Relaxed crystal structures

Zr3SnH (Pm-3m), relaxed in r2SCAN:
{"group": "Pm-3m", "cell": {"a": 4.481}, "sites": [["Zr", "3c", 0, 0.5, 0.5], ["Sn", "1a", 0, 0, 0], ["H", "1b", 0.5, 0.5, 0.5]]}

Zr8Nb3Zn5 (Pm-3m), no spin, relaxed in r2SCAN:
{"group": "Pm-3m", "cell": {"a": 6.735}, "sites": [["Zr", "8g", 0.2501, 0.2501, 0.2501], ["Nb", "3d", 0.5, 0, 0], ["Zn", "1a", 0, 0, 0], ["Zn", "1b", 0.5, 0.5, 0.5], ["Zn", "3c", 0, 0.5, 0.5]]}

Zr3SbH (Pm-3m), relaxed in r2SCAN:
{"group": "Pm-3m", "cell": {"a": 4.461}, "sites": [["Zr", "3c", 0, 0.5, 0.5], ["Sb", "1a", 0, 0, 0], ["H", "1b", 0.5, 0.5, 0.5]]}

Zr4H (Pm-3m), relaxed in r2SCAN:
{"group": "Pm-3m", "cell": {"a": 4.555}, "sites": [["Zr", "3c", 0, 0.5, 0.5], ["Zr", "1a", 0, 0, 0], ["H", "1b", 0.5, 0.5, 0.5]]}
